Relaxed structures: Pb(001) on MoN(10−10) (δ-MoN structure)

The metal film is strained to fit the substrate, and the learned potential PET-MAD placed it. DFT then relaxed the substrate's upper half and the film's two nearest planes, with the rest of the film rigid.

The strained film alone (32 Pb atoms), relaxed in r2SCAN+rVV10:
32
Lattice="-5.7234 5.6299 0 -5.7234 -11.2597 0 0 0 29.9196" pbc="T T F"
Pb -1.81 -2.028 16.083
Pb -6.358 0.341 16.153
Pb -4.994 -2.912 16.322
Pb -3.81 -6.263 16.422
Pb -8.25 -3.794 16.641
Pb -5.692 -10.448 16.773
Pb -6.973 -7.212 16.808
Pb -4.236 2.672 17.022
Pb -3.965 -0.529 18.315
Pb -2.571 -3.995 18.56
Pb -7.047 -1.47 18.829
Pb -5.766 -4.737 18.974
Pb -4.522 -8.088 19.063
Pb -8.921 -5.921 19.094
Pb -6.24 4.186 19.076
Pb -7.56 -9.419 19.237
Pb -6.782 -7.138 21.83
Pb -3.921 -5.73 21.83
Pb -11.075 -5.027 21.83
Pb -8.213 -3.619 21.83
Pb -5.352 -2.212 21.83
Pb -2.49 -0.804 21.83
Pb -6.782 1.307 21.83
Pb -3.921 2.715 21.83
Pb -4.636 -8.193 24.307
Pb -8.929 -6.082 24.307
Pb -6.067 -4.675 24.307
Pb -3.205 -3.267 24.307
Pb -7.498 -1.156 24.307
Pb -4.636 0.251 24.307
Pb -1.774 1.659 24.307
Pb -6.067 3.77 24.307

The substrate's slab alone (48 Mo and 48 N atoms), relaxed in r2SCAN+rVV10:
96
Lattice="-5.7234 5.6299 0 -5.7234 -11.2597 0 0 0 29.9196" pbc="T T F"
N -7.148 -7.064 5.5
N -7.148 -1.434 5.5
N -1.424 -1.434 5.5
N -4.288 -7.074 5.59
N -7.145 -4.247 5.603
N -4.287 -1.444 5.59
N -7.145 1.383 5.603
N -1.422 1.383 5.603
N -4.287 4.186 5.59
Mo -8.536 -8.435 6.243
Mo -8.539 -5.682 6.24
Mo -5.752 -5.687 6.238
Mo -8.536 -2.805 6.243
Mo -2.812 -2.805 6.243
Mo -8.539 -0.052 6.24
Mo -5.752 -0.058 6.238
Mo -2.816 -0.052 6.24
Mo -5.752 5.572 6.238
Mo -5.762 -8.437 6.262
Mo -5.762 -2.807 6.262
Mo -5.762 2.823 6.262
N -10.011 -4.239 6.772
N -4.288 -4.239 6.772
N -4.288 1.391 6.772
N -8.572 -7.098 7.829
N -5.728 -7.012 7.83
N -8.572 -1.468 7.829
N -2.849 -1.468 7.829
N -5.728 -1.382 7.83
N -5.728 4.248 7.83
Mo -4.334 -8.477 8.55
Mo -9.959 -5.621 8.526
Mo -4.236 -5.621 8.526
Mo -4.334 -2.847 8.55
Mo -4.236 0.009 8.526
Mo -4.334 2.782 8.55
Mo -7.099 -8.467 8.59
Mo -7.216 -5.609 8.553
Mo -7.099 -2.838 8.59
Mo -7.216 0.021 8.553
Mo -1.493 0.021 8.553
Mo -7.099 2.792 8.59
N -5.723 -9.984 9.42
N -5.723 -4.354 9.42
N -8.585 -4.176 9.421
N -2.862 -4.176 9.421
N -5.723 1.276 9.42
N -2.862 1.454 9.421
N -10.007 -7.028 10.234
N -4.283 -7.028 10.234
N -4.283 -1.398 10.234
N -7.153 -7.021 10.27
N -7.152 -1.391 10.27
N -1.429 -1.391 10.27
Mo -5.707 -8.455 11.071
Mo -8.589 -8.425 11.131
Mo -5.711 -5.685 11.136
Mo -8.589 -2.795 11.132
Mo -5.707 -2.825 11.071
Mo -2.865 -2.795 11.132
Mo -5.711 -0.055 11.136
Mo -5.707 2.805 11.071
Mo -5.71 5.575 11.136
Mo -8.593 -5.657 11.153
Mo -8.593 -0.027 11.153
Mo -2.87 -0.027 11.153
N -7.143 -9.855 11.838
N -10.022 -4.221 11.845
N -7.143 -4.225 11.838
N -4.298 -4.221 11.845
N -7.143 1.405 11.838
N -4.298 1.409 11.845
N -8.582 -7.023 12.909
N -8.582 -1.394 12.909
N -2.858 -1.393 12.909
Mo -7.112 -8.466 13.41
Mo -4.326 -8.464 13.422
Mo -10.058 -5.587 13.437
Mo -7.109 -5.581 13.435
Mo -4.335 -5.587 13.437
Mo -7.112 -2.837 13.41
Mo -4.326 -2.834 13.422
Mo -7.109 0.049 13.435
Mo -4.335 0.043 13.437
Mo -1.386 0.049 13.435
Mo -7.112 2.793 13.41
Mo -4.326 2.796 13.422
N -5.721 -7.03 14.061
N -8.58 -4.181 14.082
N -2.857 -4.181 14.082
N -5.721 -1.4 14.061
N -2.857 1.449 14.082
N -5.721 4.23 14.061
N -5.721 -9.841 14.176
N -5.721 -4.211 14.176
N -5.721 1.419 14.176

The strained film alone (32 Pb atoms), relaxed in r2SCAN+rVV10:
32
Lattice="-5.7234 5.6299 0 -5.7234 -11.2597 0 0 0 29.9196" pbc="T T F"
Pb -5.893 -10.741 16.171
Pb -7.324 -7.223 16.171
Pb -4.463 -5.815 16.171
Pb -8.755 -3.704 16.171
Pb -5.893 -2.297 16.171
Pb -3.032 -0.889 16.171
Pb -7.324 1.222 16.171
Pb -4.463 2.63 16.171
Pb -5.179 -8.279 18.466
Pb -9.471 -6.167 18.466
Pb -6.61 -4.76 18.466
Pb -3.748 -3.352 18.466
Pb -8.04 -1.241 18.466
Pb -5.179 0.166 18.466
Pb -2.317 1.574 18.466
Pb -6.61 3.685 18.466
Pb -5.893 -10.738 21.284
Pb -7.324 -7.219 21.284
Pb -4.462 -5.811 21.284
Pb -8.755 -3.7 21.284
Pb -5.893 -2.293 21.284
Pb -3.031 -0.885 21.284
Pb -7.324 1.226 21.284
Pb -4.462 2.633 21.284
Pb -5.178 -8.274 23.76
Pb -9.47 -6.163 23.76
Pb -6.608 -4.756 23.76
Pb -3.747 -3.348 23.76
Pb -8.039 -1.237 23.76
Pb -5.178 0.17 23.76
Pb -2.316 1.578 23.76
Pb -6.608 3.689 23.76
